Relaxed point defects in CdRh2O4 (Fd-3m)

Each is one defect in a periodic cell, named by the atoms that it adds and removes. Nearby atoms may have rearranged, and its site needn't be the most stable one. Unless it was free, the lattice is the bulk crystal's, which may come from another functional.

Rh in place of one Cd atom (Cd11O48Rh25, charge +1, atomic moments summing to 1.9 μB), loosely relaxed in r2SCAN:
84
Lattice="-8.7956 -4.3978 4.3978 -4.3978 4.3978 8.7956 -4.3978 8.7956 -4.3978" pbc="T T T"
Rh -4.385 6.618 -2.212
O -6.423 6.775 -2.052
O -4.542 6.778 -0.173
O -6.426 8.653 -0.169
O -10.854 4.303 -0.135
Rh -2.194 2.18 -0.004
Rh -8.801 4.415 0.003
Rh -6.585 6.607 -0.009
O -4.232 2.042 0.151
O -6.759 4.561 0.151
O -8.625 6.447 0.157
Cd -7.705 1.096 1.095
Rh -12.092 5.53 1.098
Cd -7.693 9.896 1.105
O -4.223 0.15 2.036
O -11.145 2.044 2.044
O -2.358 2.044 2.033
O -8.632 4.552 2.04
O -6.757 6.446 2.035
Rh -10.991 0 2.199
Rh -2.184 0.015 2.188
Rh -4.398 2.194 2.195
Rh -6.594 4.397 2.195
Rh -8.796 6.581 2.194
Rh -10.999 8.768 2.189
O -13.324 4.304 2.333
O -10.844 6.683 2.344
O -8.951 -0.184 2.362
O -6.441 2.356 2.354
O -4.553 4.233 2.351
O -8.958 8.616 2.352
Cd -5.487 -1.108 3.287
Cd -9.886 3.297 3.302
Cd -5.494 7.699 3.298
O -8.941 -2.114 4.249
O -10.828 -0.183 4.239
O -4.557 2.352 4.236
O -6.438 4.224 4.233
O -8.956 6.746 4.232
O -10.836 8.616 4.231
Rh -8.788 -0.031 4.402
Rh -6.596 2.178 4.392
Rh -13.184 4.417 4.387
Rh -4.399 4.392 4.394
Rh -10.994 6.581 4.392
Rh -8.796 8.797 4.392
O -8.64 2.003 4.548
O -8.639 10.839 4.549
O -6.752 0.135 4.551
O -11.147 4.551 4.557
O -13.032 6.448 4.563
O -6.751 8.976 4.552
Cd -12.095 1.097 5.484
Cd -7.697 5.486 5.492
Cd -12.083 9.896 5.495
O -8.638 0.135 6.437
O -6.752 2.004 6.436
O -4.243 4.546 6.433
O -13.038 4.56 6.428
O -11.153 6.446 6.431
O -8.637 8.976 6.437
Rh -8.797 2.179 6.592
Rh -10.994 4.397 6.596
Rh -13.198 6.606 6.603
O -10.835 2.356 6.748
O -8.956 4.225 6.751
O -6.435 6.745 6.753
O -15.24 6.775 6.766
O -13.357 8.653 6.761
Cd -9.902 -1.108 7.702
Cd -5.501 3.289 7.687
Cd -9.891 7.699 7.694
O -8.951 2.352 8.631
O -10.838 4.233 8.636
O -13.36 6.777 8.646
Rh -10.993 2.194 8.791
Rh -8.794 4.392 8.79
Rh -15.398 6.618 8.805
O -6.755 4.547 8.945
O -11.153 0.15 8.965
O -13.037 2.042 8.957
O -11.155 2.044 10.83
Rh -11 0.014 11.004
Rh -13.192 2.179 10.996

Rh in place of one Cd atom (Cd11O48Rh25, charge +2, atomic moments summing to 0.9 μB), loosely relaxed in r2SCAN:
84
Lattice="-8.7956 -4.3978 4.3978 -4.3978 4.3978 8.7956 -4.3978 8.7956 -4.3978" pbc="T T T"
Rh -2.196 4.391 -2.196
Rh -4.384 6.607 -2.219
O -6.422 6.773 -2.061
O -4.539 6.779 -0.184
O -6.422 8.651 -0.182
O -10.844 4.282 -0.102
Rh -2.193 2.182 0.007
Rh -8.795 4.41 0.007
Rh -6.581 6.606 -0.017
O -4.229 2.044 0.15
O -6.757 4.559 0.146
O -8.621 6.44 0.153
Cd -7.708 1.094 1.103
Rh -12.089 5.51 1.095
Cd -7.686 9.896 1.101
O -4.221 0.153 2.039
O -11.144 2.036 2.043
O -2.36 2.043 2.036
O -8.627 4.552 2.035
O -6.756 6.447 2.034
Rh -2.185 0.013 2.18
Rh -4.4 2.197 2.199
Rh -6.588 4.399 2.195
Rh -8.794 6.581 2.181
O -13.329 4.284 2.295
O -10.84 6.696 2.299
O -8.959 8.615 2.342
O -8.953 -0.187 2.375
O -6.442 2.363 2.356
O -4.549 4.237 2.361
Cd -5.48 -1.102 3.293
Cd -9.88 3.291 3.297
Cd -5.488 7.699 3.296
O -10.827 -0.182 4.245
O -4.553 2.364 4.239
O -6.436 4.231 4.232
O -8.962 6.741 4.217
O -10.835 8.61 4.219
O -8.944 -2.096 4.292
Rh -8.788 -0.023 4.41
Rh -6.594 2.184 4.393
Rh -13.182 4.415 4.373
Rh -4.4 4.4 4.407
Rh -11 6.577 4.377
Rh -8.794 8.788 4.385
O -6.752 0.141 4.549
O -11.149 4.549 4.546
O -8.637 10.83 4.546
O -8.637 2.008 4.553
O -13.036 6.445 4.552
O -6.75 8.968 4.551
Cd -12.095 1.102 5.486
Cd -7.699 5.494 5.494
Cd -12.085 9.888 5.49
O -8.64 0.141 6.441
O -6.757 2.007 6.438
O -4.241 4.547 6.45
O -13.042 4.557 6.406
O -11.153 6.448 6.41
O -8.637 8.969 6.433
Rh -6.603 -0.022 6.58
Rh -8.8 2.183 6.598
Rh -10.997 4.401 6.589
Rh -13.199 6.606 6.596
O -10.838 2.365 6.757
O -8.961 4.23 6.756
O -6.432 6.742 6.769
O -15.239 6.778 6.772
O -13.36 8.649 6.768
Cd -9.911 -1.098 7.705
Cd -5.507 3.284 7.693
Cd -9.892 7.693 7.688
O -8.956 2.359 8.636
O -10.844 4.236 8.632
O -13.359 6.772 8.644
Rh -10.996 2.198 8.803
Rh -8.801 4.397 8.79
Rh -15.397 6.606 8.807
O -6.761 4.55 8.947
O -11.152 0.154 8.988
O -13.04 2.049 8.978
O -11.155 2.045 10.846
Rh -11.002 0.017 11.017
Rh -13.189 2.178 11.012
